Relaxed structures: Pm-3m ScRh3(100) on Fm-3m Rh(100)

1 cell of ScRh3(100) on 2 of Rh(100), with [001] along [001]; the film is strained by −2.5% and −2.5% in the plane and +2.9% along its normal. The learned potential PET-MAD placed the film on the substrate, for up to three pairs of terminations. DFT then relaxed up to 6 Å on each side of the interface, with the rest of the substrate held and the rest of the film rigid, and the same atoms of each slab alone.

The interface (23 Rh and 3 Sc atoms), relaxed in r2SCAN+rVV10:
26
Lattice="2.6831 2.6831 0 -2.6831 2.6831 0 0 0 38.4" pbc="T T F"
Rh -2.678 2.68 7.648
Rh 0.005 2.68 7.648
Rh -1.34 1.339 9.456
Rh -1.34 4.022 9.456
Rh -2.683 2.683 11.349
Rh 0.001 2.683 11.349
Rh -1.342 1.342 13.244
Rh 1.342 1.342 13.244
Rh -0.001 0.001 15.12
Rh -0.001 2.684 15.122
Rh -1.343 1.343 17.02
Rh 1.34 1.343 17.021
Rh -0.002 2.684 18.887
Rh 2.681 2.684 18.927
Rh 1.339 1.343 20.775
Rh 1.339 4.026 20.776
Sc -0.003 2.686 22.832
Rh 2.68 2.685 22.812
Rh 1.338 1.344 24.797
Rh 1.339 4.027 24.797
Sc -0.004 2.686 26.771
Rh 2.68 2.685 26.787
Rh -1.343 1.343 28.765
Rh 1.34 1.342 28.765
Rh 0.003 0.003 30.719
Sc 0.002 2.686 30.748

The strained slab of Pm-3m ScRh3(100) alone (9 Rh and 3 Sc atoms), relaxed in r2SCAN+rVV10:
12
Lattice="2.6831 2.6831 0 -2.6831 2.6831 0 0 0 23.04" pbc="T T F"
Rh 1.335 1.344 6.559
Rh 1.335 4.027 6.559
Sc -0.007 2.686 8.486
Rh 2.677 2.686 8.537
Rh 1.335 1.345 10.488
Rh 1.335 4.027 10.488
Sc -0.008 2.687 12.472
Rh 2.676 2.686 12.489
Rh 1.337 1.343 14.466
Rh 1.337 4.027 14.467
Rh 0 0.004 16.421
Sc -0.001 2.687 16.45

The interface (23 Rh and 3 Sc atoms), relaxed in r2SCAN+rVV10:
26
Lattice="2.6831 2.6831 0 -2.6831 2.6831 0 0 0 38.4" pbc="T T F"
Rh -2.678 2.68 7.631
Rh 0.005 2.68 7.631
Rh -1.34 1.339 9.439
Rh -1.34 4.022 9.439
Rh -2.683 2.683 11.332
Rh 0.001 2.683 11.332
Rh -1.342 1.342 13.227
Rh 1.342 1.342 13.227
Rh 0 2.683 15.115
Rh 2.683 2.683 15.115
Rh 1.34 1.341 16.974
Rh 1.341 4.024 17.015
Rh -0.002 2.682 18.884
Rh 2.682 2.682 18.884
Sc 1.339 1.34 20.9
Rh 1.34 4.024 20.898
Rh -0.003 2.681 22.873
Rh 2.681 2.681 22.873
Sc 1.339 1.34 24.876
Rh 1.339 4.023 24.88
Rh -0.003 2.681 26.884
Rh 2.68 2.681 26.884
Sc 1.34 1.343 28.848
Rh 1.339 4.024 28.871
Rh -0.002 2.679 30.773
Rh 0.001 5.362 30.772

The strained slab of Pm-3m ScRh3(100) alone (9 Rh and 3 Sc atoms), relaxed in r2SCAN+rVV10:
12
Lattice="2.6831 2.6831 0 -2.6831 2.6831 0 0 0 23.04" pbc="T T F"
Sc 1.332 1.333 6.472
Rh 1.332 4.016 6.671
Rh -0.01 2.674 8.568
Rh 2.673 2.674 8.568
Sc 1.331 1.333 10.55
Rh 1.331 4.016 10.595
Rh -0.011 2.674 12.561
Rh 2.673 2.674 12.561
Sc 1.332 1.336 14.525
Rh 1.331 4.017 14.548
Rh -0.009 2.672 16.45
Rh -0.007 5.355 16.448
